Relaxed point defects in AcCsTe2 (P63/mmc)

Each is one defect in a periodic cell, named by the atoms that it adds and removes. Nearby atoms may have rearranged, and its site needn't be the most stable one. Unless it was free, the lattice is the bulk crystal's, which may come from another functional.

One Te vacancy (Ac18Cs18Te35), relaxed in r2SCAN+rVV10:
71
Lattice="-14.5745 0 0 7.2872 -12.6219 0 0 0 17.7948" pbc="T T T"
Ac -7.287 -12.564 0.012
Ac -9.666 -8.443 0.012
Ac -4.908 -8.443 0.012
Ac 0 -8.413 0.004
Ac -7.287 -4.206 0
Ac -2.428 -4.208 0.004
Ac 2.428 -4.208 0.004
Ac -9.715 -0.001 0
Ac -4.859 -0.001 0
Te -2.453 -9.818 1.828
Te 2.453 -9.818 1.828
Te -9.703 -5.63 1.828
Te -4.871 -5.63 1.828
Te 0 -5.61 1.826
Te -12.156 -1.381 1.828
Te -7.287 -1.402 1.824
Te -2.418 -1.381 1.828
Cs -4.891 -11.201 4.438
Cs 0 -11.217 4.443
Cs 4.891 -11.201 4.438
Cs -7.287 -7.05 4.438
Cs -2.426 -7.01 4.447
Cs 2.426 -7.01 4.447
Cs -9.718 -2.806 4.443
Cs -4.856 -2.806 4.443
Cs 0 -2.809 4.447
Te -7.287 -9.817 7.074
Te -2.435 -9.817 7.063
Te 2.435 -9.817 7.063
Te -9.713 -5.615 7.063
Te -4.862 -5.615 7.063
Te 0 -5.61 7.068
Te -12.148 -1.397 7.063
Te -7.287 -1.402 7.066
Te -2.426 -1.397 7.063
Ac -4.856 -8.413 8.902
Ac 0 -8.416 8.89
Ac 4.856 -8.413 8.902
Ac -12.144 -4.207 8.89
Ac -7.287 -4.209 8.892
Ac -2.43 -4.207 8.89
Ac -9.718 0.001 8.892
Ac -4.856 0.001 8.892
Ac 0 -0.003 8.902
Te -4.856 -11.221 10.726
Te 0 -11.221 10.719
Te 4.856 -11.221 10.726
Te -7.287 -7.009 10.726
Te -2.423 -7.009 10.723
Te 2.423 -7.009 10.723
Te -9.715 -2.804 10.719
Te -4.859 -2.804 10.719
Te 0 -2.812 10.723
Cs -7.287 -9.817 13.343
Cs -2.424 -9.811 13.347
Cs 2.424 -9.811 13.347
Cs -9.724 -5.608 13.347
Cs -4.851 -5.608 13.347
Cs -12.148 -1.41 13.347
Cs -7.287 -1.402 13.346
Cs -2.427 -1.41 13.347
Cs 0 -5.61 13.372
Te -4.85 -11.224 15.963
Te 0 -11.216 15.973
Te 4.85 -11.224 15.963
Te -7.287 -7.003 15.963
Te -2.461 -7.031 15.998
Te 2.461 -7.031 15.998
Te -9.719 -2.807 15.973
Te -4.855 -2.807 15.973
Te 0 -2.768 15.998
